Relaxed surfaces of Nb6C5 (C2/m)

Miller indices refer to the conventional cell with roughly a = 5.4 Å, b = 9.4 Å, c = 5.4 Å, beta = 109.5°. A slab's termination, or an adsorbate's site, needn't be the most stable one. Unless it was free, the lattice is the bulk crystal's, which may come from another functional.

A (131) slab (25 C and 30 Nb atoms), relaxed in r2SCAN:
55
Lattice="7.0687 0 0 2.8332 8.5109 0 0 0 23.9148" pbc="T T F"
C 7.028 0.035 7.377
C 2.841 1.43 7.386
C 4.248 5.638 7.397
C 7.051 7.088 7.439
C 8.45 4.227 7.465
Nb 4.858 0.569 7.624
Nb 0.819 2.017 7.608
Nb 3.424 3.595 7.591
Nb 6.382 5.113 7.628
Nb 2.17 6.406 7.616
Nb 4.906 7.788 7.613
Nb 7.032 0.021 9.704
C 4.951 0.694 9.703
Nb 2.842 1.502 9.743
C 0.711 2.121 9.715
C 3.52 3.553 9.7
Nb 8.441 4.243 9.669
C 6.351 4.971 9.719
C 9.186 6.379 9.717
Nb 5.681 2.85 9.809
Nb 4.214 5.596 9.754
Nb 7.126 7.045 9.785
Nb 4.892 0.691 11.822
C 2.811 1.432 11.943
C 5.649 2.833 11.946
Nb 6.3 5.014 11.936
C 0 0 11.957
Nb 7.733 2.008 11.954
Nb 3.602 3.497 11.979
C 4.253 5.678 11.969
Nb 2.169 6.503 11.961
C 7.091 7.079 11.972
Nb 5.01 7.82 12.093
Nb 2.776 1.466 14.13
Nb 4.221 5.661 14.105
C 0.716 2.132 14.198
Nb 5.688 2.915 14.16
C 3.551 3.54 14.196
Nb 1.461 4.268 14.246
C 6.382 4.958 14.215
C 9.191 6.389 14.2
Nb 7.06 7.009 14.172
C 4.951 7.816 14.212
Nb 2.87 8.49 14.211
Nb 4.996 0.723 16.302
Nb 7.732 2.105 16.299
Nb 3.52 3.398 16.287
Nb 6.478 4.916 16.324
Nb 9.083 6.494 16.307
Nb 5.043 7.942 16.29
C 1.452 4.284 16.45
C 2.851 1.423 16.476
C 5.654 2.873 16.518
C 7.061 7.081 16.528
C 2.874 8.476 16.538

A (10-1) slab (25 C and 30 Nb atoms), relaxed in r2SCAN:
55
Lattice="6.3198 0 0 0 9.4902 0 0 0 24.0089" pbc="T T F"
C 1.573 1.626 7.429
C 4.728 4.745 7.448
C 1.573 7.864 7.429
C 4.731 1.592 7.484
C 4.731 7.898 7.484
Nb 6.241 3.072 7.635
Nb 6.241 6.418 7.635
Nb 0.016 0 7.676
Nb 3.125 0 7.67
Nb 3.224 3.048 7.658
Nb 3.224 6.442 7.658
C 6.318 0 9.738
C 6.315 3.144 9.743
Nb 4.733 4.745 9.677
C 6.315 6.346 9.743
Nb 1.566 1.639 9.755
Nb 4.766 1.637 9.82
C 3.159 3.172 9.757
C 3.159 6.319 9.757
Nb 1.566 7.851 9.755
Nb 4.766 7.853 9.82
Nb 1.576 4.745 9.904
Nb 0.009 0 11.848
C 1.585 1.59 12.004
C 4.745 1.575 12.004
Nb 0.038 3.076 12.028
Nb 3.131 3.076 11.981
C 1.585 4.745 12.004
Nb 0.038 6.414 12.028
Nb 3.131 6.414 11.981
C 1.585 7.9 12.004
C 4.745 7.915 12.004
Nb 3.16 0 12.161
Nb 1.593 4.745 14.105
Nb 4.723 1.637 14.189
Nb 4.723 7.853 14.189
C 3.171 0 14.271
Nb 1.603 1.639 14.254
C 3.174 3.144 14.266
C 0.01 3.172 14.252
Nb 4.756 4.745 14.332
C 0.01 6.319 14.252
C 3.174 6.346 14.266
Nb 1.603 7.851 14.254
Nb 0.044 0 16.338
Nb 3.154 0 16.333
Nb 6.265 3.048 16.351
Nb 3.248 3.072 16.374
Nb 3.248 6.418 16.374
Nb 6.265 6.442 16.351
C 4.758 1.592 16.525
C 4.758 7.898 16.525
C 1.596 1.626 16.58
C 4.761 4.745 16.561
C 1.596 7.864 16.58

A (021) slab (15 C and 18 Nb atoms), relaxed in r2SCAN:
33
Lattice="5.4918 0 0 0.9012 7.011 0 0 0 24.562" pbc="T T F"
Nb 2.558 2.364 7.524
C 1.699 0.541 7.655
C 0.912 3.459 8.089
Nb 1.766 5.606 8.118
Nb 5.435 1.478 8.514
C 5.513 6.433 8.768
Nb 4.687 4.335 9.133
C 3.628 2.375 9.358
Nb 2.878 0.295 9.593
C 2.735 5.349 9.942
Nb 1.868 3.383 10.212
Nb 0.85 6.227 10.928
C 5.472 4.284 11.118
Nb 4.474 2.327 11.445
C 3.664 0.25 11.683
Nb 3.59 5.299 11.878
C 2.746 3.211 12.281
Nb 1.902 1.124 12.684
C 1.828 6.173 12.879
Nb 1.018 4.096 13.117
C 5.512 2.139 13.444
Nb 4.642 0.196 13.634
Nb 3.624 3.04 14.35
C 2.756 1.074 14.62
Nb 2.614 6.128 14.969
C 1.863 4.048 15.204
Nb 0.805 2.088 15.429
C 6.371 7.001 15.794
Nb 5.549 4.945 16.048
Nb 3.726 0.817 16.444
C 4.579 2.964 16.473
C 3.793 5.882 16.907
Nb 2.934 4.059 17.038

A (13-1) slab (20 C and 24 Nb atoms), relaxed in r2SCAN:
44
Lattice="6.3198 0 0 1.5659 8.2326 0 0 0 24.997" pbc="T T F"
Nb 4.721 0.948 7.607
Nb 3.178 3.637 7.58
Nb 6.285 3.625 7.626
C 3.142 1.797 8.616
C 6.337 1.775 8.578
C 1.583 4.555 8.556
C 4.708 4.621 8.551
C 6.298 7.455 8.661
Nb 1.609 2.619 9.846
Nb 6.312 5.667 9.753
Nb 3.193 0.057 10.015
Nb 6.286 0.107 9.979
Nb 4.711 2.734 9.963
Nb 3.15 5.37 9.984
C 1.581 0.917 11.249
C 4.732 0.898 11.217
C 3.139 3.689 11.225
C 1.566 6.407 11.181
C 4.73 6.402 11.166
Nb 3.154 1.939 12.418
Nb 6.341 7.22 12.425
Nb 3.1 7.283 12.4
Nb 6.317 1.726 12.579
Nb 1.617 4.615 12.597
Nb 4.695 4.678 12.572
C 1.569 2.749 13.748
C 4.738 2.767 13.78
C 3.15 5.491 13.816
C 6.306 5.496 13.831
C 1.578 8.209 13.772
Nb 4.759 0.931 15.034
Nb 3.185 3.558 15.018
Nb 6.277 3.608 14.982
Nb 1.566 6.527 15.013
Nb 1.542 1.046 15.151
Nb 4.725 6.231 15.244
C 4.738 4.443 16.336
C 3.133 1.89 16.419
C 6.329 1.868 16.381
C 3.133 7.343 16.441
C 6.329 7.276 16.446
Nb 3.185 0.04 17.371
Nb 6.292 0.028 17.418
Nb 4.749 2.717 17.39

A (11-1) slab (30 C and 36 Nb atoms), relaxed in r2SCAN:
66
Lattice="5.4823 0 0 -1.8289 12.1001 0 0 0 26.945" pbc="T T F"
C -1.565 12.018 7.513
Nb 2.848 4.098 8.247
Nb -0.833 10.211 8.225
Nb 1.885 0.997 8.265
Nb 3.78 7.116 8.309
C 3.669 2.249 8.649
C 0.042 8.206 8.637
C 4.574 5.213 8.655
C 0.91 11.253 8.751
Nb 4.644 0.264 9.184
Nb 0.92 6.316 9.394
Nb -0.067 3.33 9.516
Nb 1.739 9.338 9.522
C 0.904 1.362 10.067
C 1.85 4.38 10.094
C 2.739 7.417 10.088
C 3.667 10.438 10.081
Nb 2.686 2.515 10.761
Nb 3.574 5.491 10.797
Nb -0.957 8.537 10.773
Nb -0.103 11.524 10.804
C 4.579 3.551 11.426
C 0.925 9.619 11.43
Nb 0.109 1.642 12.116
Nb 1.925 7.69 12.128
Nb 0.962 4.618 12.167
Nb 2.796 10.651 12.175
C 1.801 2.752 12.799
C 2.735 5.762 12.816
C 3.63 8.799 12.805
C -0.929 11.815 12.818
Nb 3.699 3.828 13.338
Nb 0.037 9.877 13.349
Nb 2.674 0.833 13.596
Nb -0.989 6.882 13.607
C 4.563 1.911 14.14
C -0.024 4.948 14.129
C 0.909 7.958 14.146
C 1.811 10.995 14.127
Nb 5.396 0.059 14.77
Nb 0.785 3.02 14.817
Nb 1.748 6.092 14.778
Nb 2.602 9.068 14.829
C 1.785 1.091 15.515
C 3.614 7.159 15.519
Nb 4.619 5.219 16.148
Nb 0.984 11.286 16.141
Nb 3.667 2.173 16.172
Nb 0.024 8.194 16.184
C 4.526 0.272 16.864
C -0.029 3.293 16.857
C 0.86 6.33 16.851
C 1.806 9.348 16.878
Nb 0.971 1.372 17.423
Nb 2.778 7.38 17.429
Nb 1.791 4.394 17.551
Nb 3.549 10.446 17.761
C -0.029 11.557 18.194
C 2.669 2.504 18.308
C 3.619 5.497 18.29
C -0.958 8.461 18.296
Nb 4.413 3.594 18.636
Nb 3.543 0.499 18.72
Nb -0.137 6.612 18.698
Nb 0.826 9.713 18.68
C 2.446 10.792 19.432

A (010) slab (30 C and 36 Nb atoms), relaxed in r2SCAN:
66
Lattice="6.3198 0 0 -0.0187 8.9701 0 0 0 29.0153" pbc="T T F"
C 3.15 4.485 7.506
Nb 3.161 2.389 7.609
Nb 3.139 6.583 7.611
C 1.572 2.238 8.862
C 4.724 2.232 8.9
C 1.577 6.74 8.901
C 4.729 6.734 8.863
Nb 1.645 0.047 9.125
Nb 1.622 4.448 9.105
Nb 4.678 4.523 9.104
Nb 4.655 8.926 9.123
Nb 6.272 2.251 10.353
Nb 0.027 6.721 10.354
C 0.001 0 10.491
Nb 3.188 2.244 10.549
Nb 3.114 6.729 10.55
C 3.16 0.001 10.57
C -0.01 4.486 10.566
C 3.15 4.487 10.566
Nb 4.748 0.123 12.126
C 4.752 2.242 12.13
Nb 4.738 4.354 12.146
C 1.55 6.729 12.134
Nb 1.557 8.846 12.132
Nb 1.561 4.619 12.15
C 3.161 0.002 13.696
C -0.009 4.484 13.701
C 3.147 4.488 13.724
C -0.015 8.968 13.706
Nb 3.191 2.212 13.817
Nb 6.27 2.265 13.808
Nb 0.031 6.701 13.814
Nb 3.109 6.763 13.825
Nb 1.534 0.026 15.201
Nb 1.616 4.463 15.207
Nb 4.695 4.516 15.198
Nb 4.758 8.934 15.19
C 1.575 2.244 15.315
C 4.738 2.24 15.291
C 1.562 6.73 15.309
C 4.725 6.726 15.319
Nb 0.005 2.108 16.865
Nb 3.148 2.374 16.869
C 3.134 4.485 16.886
Nb 3.138 6.604 16.89
Nb -0.009 6.852 16.884
C -0.003 8.969 16.881
C 1.576 2.242 18.449
C 4.735 2.241 18.449
C 4.726 6.727 18.445
Nb 4.698 4.484 18.467
C 1.565 6.728 18.524
Nb 4.753 8.969 18.465
Nb 1.539 0.007 18.661
Nb 1.613 4.477 18.662
Nb 3.207 2.205 19.912
Nb 6.264 2.279 19.911
Nb 6.24 6.681 19.891
Nb 3.212 6.772 19.892
C 3.162 4.496 20.115
C 6.29 8.958 20.114
C -0.006 4.49 20.153
C 3.138 8.964 20.153
Nb 4.747 0.145 21.405
Nb 4.725 4.338 21.406
C 4.736 2.242 21.51

A (15-2) slab (35 C and 42 Nb atoms), relaxed in r2SCAN:
77
Lattice="8.3802 0 0 1.8275 10.3353 0 0 0 26.7809" pbc="T T F"
Nb 3.601 2.146 7.619
Nb 0.673 3.188 7.847
C 4.701 0.605 8.307
Nb 3.005 5.169 8.3
C 1.778 1.496 8.371
C 7.343 2.637 8.777
C 4.238 3.653 8.922
Nb 2.359 8.208 9.107
C 1.193 4.616 9.231
Nb 7.684 9.42 9.313
Nb 2.96 0.002 9.466
Nb 8.506 0.993 9.702
C 3.575 6.587 9.678
Nb 5.579 2.071 9.778
C 8.981 7.671 9.954
Nb 2.394 2.933 10.198
C 6.033 8.652 10.256
Nb 7.876 3.913 10.498
C 3.024 9.581 10.562
Nb 4.669 4.923 10.736
C 6.587 0.331 10.812
Nb 1.696 5.902 10.837
Nb 7.306 7.069 11.232
C 0.598 2.306 11.341
Nb 4.346 7.991 11.331
C 6.014 3.342 11.551
Nb 9.572 9.054 11.684
C 3.012 4.327 11.852
C 8.397 5.326 12.116
Nb 6.635 9.963 12.083
Nb 1.719 0.606 12.305
C 5.41 6.316 12.327
Nb 7.115 1.624 12.402
Nb 4.294 2.711 12.84
C 7.787 8.332 12.869
Nb 1.326 3.691 12.95
C 4.804 9.304 13.106
Nb 6.569 4.736 13.154
C 0 0 13.39
Nb 3.639 5.599 13.627
C 5.404 1.031 13.675
Nb 8.882 6.644 13.83
C 2.421 2.003 13.912
Nb 5.913 7.625 13.941
Nb 3.093 8.712 14.379
C 4.798 4.019 14.454
Nb 8.489 9.73 14.476
Nb 3.573 0.373 14.698
C 1.81 5.01 14.665
C 7.195 6.008 14.928
Nb 0.635 1.281 15.097
C 4.194 6.993 15.23
C 9.61 8.03 15.44
Nb 5.861 2.344 15.45
Nb 2.902 3.266 15.549
Nb 8.512 4.434 15.944
Nb 5.539 5.412 16.045
C 3.62 10.004 15.969
C 7.183 0.755 16.219
Nb 2.332 6.423 16.283
C 4.175 1.683 16.525
Nb 7.814 7.403 16.583
C 1.226 2.664 16.827
Nb 4.629 8.264 17.003
C 6.632 3.748 17.103
Nb 1.702 9.342 17.079
Nb 7.247 10.334 17.315
Nb 2.523 0.915 17.468
C 9.015 5.72 17.55
Nb 7.849 2.127 17.674
C 5.969 6.682 17.859
C 2.865 7.698 18.003
C 8.429 8.84 18.41
Nb 7.203 5.166 18.481
C 5.507 9.73 18.474
Nb 9.535 7.147 18.934
Nb 6.607 8.189 19.161
